Relaxed structures: Si0.46875Ge0.53125/Si0.5Ge0.5 on Si(001)

Each layer is strained to the substrate's lattice, and an alloy is one quasirandom cell.

A superlattice of the two layers (Ge50Si46), relaxed in r2SCAN:
96
Lattice="7.682 0 0 0 7.682 0 0 0 33.6872" pbc="T T T"
Ge 3.871 0.003 0.663
Ge 7.65 0.003 0.722
Ge 0.02 3.84 0.735
Ge 3.821 3.84 0.675
Ge 1.936 0.003 2.114
Si 5.742 0.018 2.13
Si 1.938 3.837 2.117
Ge 5.744 3.824 2.149
Ge 1.952 1.949 3.537
Si 5.731 1.889 3.529
Ge 1.952 5.732 3.539
Ge 5.731 5.797 3.549
Si 3.867 1.919 4.938
Ge 7.654 1.919 4.937
Ge 0.002 5.761 4.979
Si 3.84 5.761 4.975
Si 3.817 0.011 6.304
Si 3.873 3.828 6.303
Si 0.025 0.013 6.356
Si 7.651 3.827 6.356
Si 1.936 0.031 7.702
Ge 5.748 0.025 7.707
Ge 1.935 3.81 7.702
Si 5.746 3.814 7.707
Si 1.95 1.892 9.11
Si 5.732 1.947 9.109
Ge 5.731 5.73 9.109
Ge 1.951 5.793 9.11
Ge 0 1.919 10.481
Si 3.841 1.919 10.483
Si 3.845 5.764 10.531
Ge 7.677 5.763 10.535
Ge 3.877 0.013 11.91
Ge 3.813 3.829 11.903
Ge 7.644 0.016 11.97
Ge 0.027 3.826 11.964
Ge 1.936 0.004 13.354
Si 5.742 0.033 13.385
Si 1.938 3.835 13.352
Ge 5.744 3.808 13.366
Si 5.73 1.904 14.786
Ge 1.952 1.951 14.777
Ge 1.952 5.729 14.774
Ge 5.731 5.781 14.766
Si 3.86 1.942 16.183
Ge 7.661 1.943 16.182
Si 3.848 5.739 16.198
Ge 7.676 5.737 16.201
Ge 0.002 0.005 17.633
Ge 3.84 0.003 17.574
Si 3.852 3.837 17.561
Si 7.673 3.835 17.613
Si 5.747 3.819 18.947
Si 1.935 3.857 18.929
Si 5.745 0.022 19.002
Si 1.938 7.666 19.003
Si 5.731 1.937 20.342
Si 1.951 5.741 20.332
Ge 1.951 1.939 20.351
Ge 5.732 5.746 20.351
Ge 0.035 5.731 21.748
Si 3.81 5.732 21.747
Si 3.87 1.95 21.75
Ge 7.65 1.951 21.751
Ge 3.84 -0.001 23.118
Si 3.841 3.842 23.12
Ge 0.001 0 23.176
Si 0 3.842 23.172
Ge 1.935 3.811 24.546
Ge 5.747 3.872 24.545
Ge 1.938 0.032 24.606
Ge 5.744 7.65 24.605
Si 1.951 1.939 26.004
Ge 5.732 1.938 26.004
Ge 1.949 5.745 26.004
Si 5.731 5.742 26.004
Ge 0.032 1.953 27.403
Si 3.813 1.953 27.401
Si 3.868 5.73 27.401
Ge 7.651 5.729 27.402
Ge 3.842 0 28.773
Ge 7.681 0 28.833
Si 0.002 3.842 28.837
Si 3.838 3.842 28.783
Si 5.744 0.029 30.203
Si 5.747 3.813 30.154
Si 1.935 3.872 30.167
Si 1.938 7.651 30.198
Ge 1.951 1.922 31.549
Ge 5.731 5.749 31.547
Si 5.73 1.935 31.556
Si 1.951 5.759 31.567
Si 3.863 1.927 32.954
Ge 7.656 1.926 32.953
Ge 0.018 5.758 32.96
Si 3.826 5.757 32.96
